Relaxed structures: R-3m MoB2(10-14) on F-43m ZnSe(110)

4 cells of MoB2(10-14) on 4 of ZnSe(110), with [12-3-1] along [1-10]; the film is strained by +0.6% and −4.5% in the plane and +0.9% along its normal. The learned potential PET-MAD placed the film on the substrate, for up to three pairs of terminations. DFT then relaxed up to 6 Å on each side of the interface, with the rest of the substrate held and the rest of the film rigid, and the same atoms of each slab alone.

The interface (80 B, 40 Mo, 40 Se and 40 Zn atoms), relaxed in r2SCAN+rVV10:
200
Lattice="-7.9828 0 0 -3.9914 -11.2894 0 0 0 44.8" pbc="T T F"
Se -7.986 -6.933 7.243
Se -3.995 -6.933 7.243
Se -7.986 -1.288 7.243
Se -3.995 -1.288 7.243
Zn -9.983 -8.054 7.876
Zn -5.992 -8.054 7.876
Zn -5.992 -2.409 7.876
Zn -2 -2.409 7.876
Zn -7.982 -5.657 9.312
Zn -3.991 -5.657 9.312
Zn -7.982 -0.012 9.312
Zn -3.991 -0.012 9.312
Se -9.979 -9.882 9.413
Se -5.988 -9.882 9.413
Se -5.988 -4.237 9.413
Se -1.996 -4.237 9.413
Zn -9.977 -8.457 11.412
Zn -5.986 -8.457 11.412
Se -7.982 -7.038 11.368
Se -3.991 -7.038 11.368
Zn -5.986 -2.812 11.412
Zn -1.994 -2.812 11.412
Se -7.982 -1.393 11.368
Se -3.991 -1.393 11.368
Se -9.979 -9.878 13.382
Se -5.987 -9.878 13.382
Zn -7.983 -5.645 13.382
Zn -3.991 -5.645 13.382
Se -5.987 -4.234 13.382
Se -1.996 -4.234 13.382
Zn -3.991 0 13.382
Zn 0 0 13.382
Zn -9.979 -8.467 15.377
Zn -5.987 -8.467 15.377
Se -7.983 -7.056 15.377
Se -3.991 -7.056 15.377
Zn -5.987 -2.822 15.377
Zn -1.996 -2.822 15.377
Se -7.983 -1.411 15.377
Se -3.991 -1.411 15.377
Se -9.979 -9.878 17.373
Se -5.987 -9.878 17.373
Zn -7.983 -5.645 17.373
Zn -3.991 -5.645 17.373
Se -5.987 -4.234 17.373
Se -1.996 -4.234 17.373
Zn -3.991 0 17.373
Zn 0 0 17.373
Zn -9.979 -8.467 19.369
Zn -5.987 -8.467 19.369
Se -7.983 -7.056 19.369
Se -3.991 -7.056 19.369
Zn -5.987 -2.822 19.369
Zn -1.996 -2.822 19.369
Se -7.983 -1.411 19.369
Se -3.991 -1.411 19.369
Se -9.988 -9.934 21.326
Se -5.981 -9.88 21.322
Zn -8.02 -5.552 21.267
Zn -3.941 -5.639 21.385
Se -5.973 -4.272 21.354
Se -2.003 -4.153 21.413
Zn -3.986 -0.017 21.391
Zn -0.012 -0.03 21.379
Se -8.079 -7.059 23.155
Zn -9.981 -8.559 23.298
Zn -5.984 -8.3 23.255
Zn -1.966 -2.595 23.331
Se -3.91 -7.036 23.438
Zn -6.017 -2.973 23.423
Se -4.099 -1.496 23.363
Se -7.876 -1.388 23.424
Se -6.197 -10.083 24.781
Zn -3.985 -10.926 25.196
Se -6.13 -4.788 25.236
Zn -8.42 -6.061 25.277
Se -9.787 -9.823 25.409
Se -1.973 -3.904 25.429
Zn -4.177 -0.429 25.573
Zn -3.182 -6.59 25.762
Mo -7.817 -4.047 27.222
Mo -5.818 -9.692 27.32
B -4.715 -7.648 27.262
B -8.93 -6.185 27.345
B -5.653 -4.793 27.251
B -6.717 -2.025 27.281
B -3.756 -10.519 27.37
Mo -6.83 -6.891 27.385
B -1.885 -3.313 27.424
Mo -0.819 -1.273 27.38
B -2.93 -0.499 27.375
B -7.799 -8.884 27.555
B -3.859 -8.926 27.989
B -4.863 -6.09 28.018
B -5.827 -3.258 27.983
B -6.822 -0.475 27.994
B -7.638 -10.473 28.247
Mo -9.777 -9.717 28.242
B -2.668 -2.003 28.242
B -8.662 -7.62 28.289
Mo -2.797 -6.895 28.306
B -9.617 -4.844 28.289
Mo -3.789 -4.09 28.299
Mo -4.767 -1.246 28.263
B -1.439 -1.493 29.545
Mo -4.32 -10.725 29.608
B -6.431 -9.96 29.56
Mo -5.305 -7.902 29.603
B -7.424 -7.133 29.574
Mo -6.321 -5.083 29.617
B -8.417 -4.326 29.563
Mo -7.302 -2.261 29.578
B -3.192 -8.677 29.668
B -4.207 -5.846 29.674
B -5.203 -3.027 29.662
B -6.185 -0.199 29.661
B -10.362 -9.956 30.489
B -3.377 -7.133 30.496
B -4.365 -4.303 30.477
B -5.372 -1.488 30.482
Mo -8.233 -10.71 30.562
B -7.092 -8.637 30.631
Mo -9.23 -7.896 30.581
B -8.092 -5.817 30.634
Mo -2.228 -5.062 30.57
B -1.106 -2.995 30.625
Mo -3.238 -2.239 30.57
B -2.117 -0.178 30.626
B -4.894 -10.966 31.892
B -5.89 -8.147 31.891
Mo -4.766 -6.077 31.945
B -6.882 -5.317 31.884
Mo -5.764 -3.257 31.938
B -7.885 -2.498 31.894
Mo -6.764 -0.433 31.945
B -9.623 -9.657 32.046
Mo -3.77 -8.901 31.955
B -2.637 -6.833 32.05
B -3.636 -4.012 32.045
B -4.633 -1.186 32.043
B -8.804 -10.939 32.847
B -9.802 -8.116 32.847
B -2.817 -5.294 32.847
B -3.815 -2.472 32.847
Mo -7.666 -8.878 32.913
Mo -8.663 -6.056 32.913
Mo -1.678 -3.233 32.913
Mo -2.676 -0.411 32.913
B -5.541 -9.639 32.977
B -6.539 -6.816 32.977
B -7.537 -3.994 32.977
B -0.552 -1.172 32.977
B -4.323 -9.125 34.239
B -5.321 -6.303 34.239
B -6.319 -3.481 34.239
B -7.317 -0.658 34.239
Mo -10.189 -9.883 34.293
Mo -3.204 -7.06 34.293
Mo -4.202 -4.238 34.293
Mo -5.2 -1.416 34.293
B -8.046 -10.638 34.396
B -9.044 -7.816 34.396
B -2.059 -4.994 34.396
B -3.057 -2.171 34.396
B -8.228 -9.1 35.206
B -9.226 -6.278 35.206
B -2.241 -3.456 35.206
B -3.238 -0.633 35.206
B -4.009 -10.638 35.315
Mo -6.111 -9.858 35.273
B -5.007 -7.816 35.315
Mo -7.108 -7.035 35.273
B -6.005 -4.994 35.315
Mo -8.106 -4.213 35.273
B -7.003 -2.171 35.315
Mo -1.121 -1.391 35.273
Mo -8.671 -10.881 36.564
Mo -9.669 -8.059 36.564
Mo -2.684 -5.236 36.564
Mo -3.682 -2.414 36.564
B -10.74 -10.112 36.695
B -3.755 -7.29 36.695
B -4.753 -4.467 36.695
B -5.751 -1.645 36.695
B -7.661 -8.867 36.979
B -8.659 -6.044 36.979
B -1.674 -3.222 36.979
B -2.672 -0.4 36.979
B -3.612 -8.845 37.393
B -4.61 -6.023 37.393
B -5.608 -3.201 37.393
B -6.606 -0.378 37.393
Mo -4.662 -10.884 37.485
Mo -5.659 -8.062 37.485
Mo -6.657 -5.239 37.485
Mo -7.655 -2.417 37.485
B -6.731 -10.104 37.582
B -7.728 -7.282 37.582
B -8.726 -4.46 37.582
B -1.741 -1.637 37.582

The strained slab of R-3m MoB2(10-14) alone (80 B and 40 Mo atoms), relaxed in r2SCAN+rVV10:
120
Lattice="-7.9828 0 0 -3.9914 -11.2894 0 0 0 24" pbc="T T F"
B -3.735 -10.489 6.833
B -4.732 -7.666 6.833
B -5.73 -4.844 6.833
B -6.728 -2.022 6.833
Mo -5.821 -9.726 6.948
Mo -6.819 -6.903 6.948
Mo -7.817 -4.081 6.948
Mo -0.832 -1.258 6.948
B -7.872 -8.937 6.984
B -8.87 -6.114 6.984
B -1.885 -3.292 6.984
B -2.883 -0.47 6.984
B -3.761 -8.892 7.332
B -4.759 -6.07 7.332
B -5.756 -3.248 7.332
B -6.754 -0.425 7.332
B -7.688 -10.48 7.754
B -8.686 -7.657 7.754
B -9.684 -4.835 7.754
B -2.699 -2.013 7.754
Mo -9.781 -9.725 7.87
Mo -2.796 -6.903 7.87
Mo -3.794 -4.08 7.87
Mo -4.792 -1.258 7.87
B -6.438 -9.958 9.11
B -7.436 -7.136 9.11
B -8.434 -4.314 9.11
B -1.449 -1.491 9.11
Mo -4.317 -10.729 9.171
B -3.223 -8.677 9.223
Mo -5.315 -7.907 9.171
B -4.221 -5.855 9.223
Mo -6.313 -5.085 9.171
B -5.219 -3.033 9.223
Mo -7.311 -2.262 9.171
B -6.217 -0.21 9.223
B -10.357 -9.949 10.026
B -3.372 -7.127 10.026
B -4.37 -4.304 10.026
B -5.368 -1.482 10.026
Mo -8.231 -10.703 10.159
B -7.101 -8.637 10.182
Mo -9.228 -7.88 10.159
B -8.099 -5.815 10.182
Mo -2.243 -5.058 10.159
B -1.114 -2.993 10.182
Mo -3.241 -2.235 10.159
B -2.111 -0.17 10.182
B -4.898 -10.96 11.448
B -5.896 -8.137 11.448
B -6.894 -5.315 11.448
B -7.892 -2.493 11.448
Mo -3.776 -8.897 11.51
Mo -4.774 -6.075 11.51
Mo -5.772 -3.253 11.51
Mo -6.769 -0.43 11.51
B -9.642 -9.659 11.607
B -2.657 -6.836 11.607
B -3.655 -4.014 11.608
B -4.653 -1.192 11.608
B -8.809 -10.935 12.407
B -9.807 -8.113 12.407
B -2.822 -5.29 12.407
B -3.82 -2.468 12.407
B -5.546 -9.635 12.538
Mo -7.67 -8.874 12.474
B -6.544 -6.813 12.538
Mo -8.668 -6.052 12.474
B -7.541 -3.99 12.538
Mo -1.683 -3.229 12.474
B -0.556 -1.168 12.538
Mo -2.681 -0.407 12.474
B -4.327 -9.121 13.8
B -5.325 -6.299 13.8
B -6.323 -3.477 13.8
B -7.321 -0.654 13.8
Mo -10.194 -9.879 13.854
Mo -3.209 -7.057 13.854
Mo -4.207 -4.234 13.854
Mo -5.205 -1.412 13.854
B -8.05 -10.634 13.956
B -9.048 -7.812 13.956
B -2.063 -4.99 13.956
B -3.061 -2.167 13.956
Mo -6.115 -9.854 14.833
B -8.232 -9.097 14.767
Mo -7.113 -7.032 14.833
B -9.23 -6.274 14.767
Mo -8.111 -4.209 14.833
B -2.245 -3.452 14.767
Mo -1.126 -1.387 14.833
B -3.243 -0.629 14.767
B -4.014 -10.635 14.876
B -5.012 -7.812 14.876
B -6.01 -4.99 14.876
B -7.007 -2.167 14.876
Mo -8.676 -10.877 16.125
Mo -9.673 -8.055 16.125
Mo -2.688 -5.232 16.125
Mo -3.686 -2.41 16.125
B -10.745 -10.108 16.255
B -3.76 -7.286 16.255
B -4.758 -4.463 16.255
B -5.755 -1.641 16.255
B -7.665 -8.863 16.54
B -8.663 -6.04 16.54
B -1.678 -3.218 16.54
B -2.676 -0.396 16.54
Mo -4.666 -10.88 17.045
B -3.617 -8.842 16.953
Mo -5.664 -8.058 17.045
B -4.614 -6.019 16.953
Mo -6.662 -5.235 17.045
B -5.612 -3.197 16.953
Mo -7.66 -2.413 17.045
B -6.61 -0.375 16.953
B -6.735 -10.101 17.142
B -7.733 -7.278 17.142
B -8.731 -4.456 17.142
B -1.746 -1.634 17.142
